Relaxed point defects in LaY2Co (Pnma)

Each is one defect in a periodic cell, named by the atoms that it adds and removes. Nearby atoms may have rearranged, and its site needn't be the most stable one. Unless it was free, the lattice is the bulk crystal's, which may come from another functional.

One interstitial N atom (Co4La4NY8, net moment 0.5 μB), relaxed in r2SCAN with the lattice free:
17
Lattice="-0.0515 0.0801 6.5379 6.872 -0.016 -0.0559 -0.0229 9.6985 0.1201" pbc="T T T"
N 6.787 9.648 0.067
Co 4.142 7.153 0.233
La 0.469 2.379 0.845
Y 2.04 9.005 1.12
Y 2.215 5.463 1.174
Y 5.7 9.013 2.076
Y 5.636 5.435 2.152
La 3.844 2.369 2.529
Co 0.731 7.13 3.111
Co 5.943 2.563 3.497
La 2.83 7.324 4.079
Y 0.974 0.68 4.532
Y 1.038 4.258 4.456
Y 4.459 4.23 5.434
Y 4.633 0.688 5.488
La 6.204 7.314 5.763
Co 2.532 2.54 6.375
